Relaxed structures: P-3m1 La2O3(0001) on F-43m ZnS(111)A

4 cells of La2O3(0001) on 4 of ZnS(111)A, with [1-210] along [10-1]; the film is strained by −3.2% and −3.2% in the plane and +4.1% along its normal. The learned potential PET-MAD placed the film on the substrate, for up to three pairs of terminations. DFT then relaxed up to 6 Å on each side of the interface, with the rest of the substrate held and the rest of the film rigid, and the same atoms of each slab alone.

The strained slab of P-3m1 La2O3(0001) alone (24 La and 36 O atoms), relaxed in r2SCAN+rVV10:
60
Lattice="7.595 0 0 -3.7975 6.5775 0 0 0 30.24" pbc="T T F"
O 1.893 3.279 6.52
O 5.69 3.279 6.52
O -0.006 6.568 6.52
O 3.791 6.568 6.52
La -0.007 2.183 7.216
La 3.791 2.182 7.216
La -1.905 5.472 7.216
La 1.892 5.471 7.216
O 1.893 1.087 8.784
O 5.691 1.087 8.784
O -0.005 4.375 8.784
O 3.791 4.376 8.784
La 1.892 3.279 10.34
La 5.69 3.278 10.34
La -0.007 6.567 10.34
La 3.791 6.567 10.34
O -0.006 2.183 11.058
O 3.791 2.183 11.057
O -1.905 5.471 11.057
O 1.892 5.471 11.058
O 1.893 3.279 12.847
O 5.69 3.279 12.847
O -0.006 6.567 12.847
O 3.791 6.567 12.847
La -0.006 2.182 13.56
La 3.791 2.182 13.56
La -1.905 5.471 13.56
La 1.892 5.471 13.56
O 1.893 1.087 15.12
O 5.69 1.087 15.12
O -0.006 4.376 15.12
O 3.791 4.376 15.12
La 1.893 3.279 16.68
La 5.69 3.279 16.68
La -0.006 6.568 16.68
La 3.791 6.568 16.68
O -0.006 2.182 17.391
O 3.791 2.182 17.391
O -1.905 5.471 17.391
O 1.893 5.471 17.391
O 1.892 3.28 19.158
O 5.69 3.28 19.158
O -0.007 6.569 19.158
O 3.791 6.569 19.158
La -0.006 2.18 19.885
La 3.791 2.18 19.885
La -1.905 5.469 19.885
La 1.892 5.469 19.885
O 1.889 1.094 21.44
O 5.686 1.094 21.44
O -0.01 4.383 21.44
O 3.787 4.383 21.44
La 1.893 3.277 23.023
La 5.691 3.277 23.023
La -0.005 6.566 23.023
La 3.792 6.566 23.023
O -0.006 2.182 23.732
O 3.792 2.182 23.732
O -1.905 5.471 23.732
O 1.893 5.471 23.732
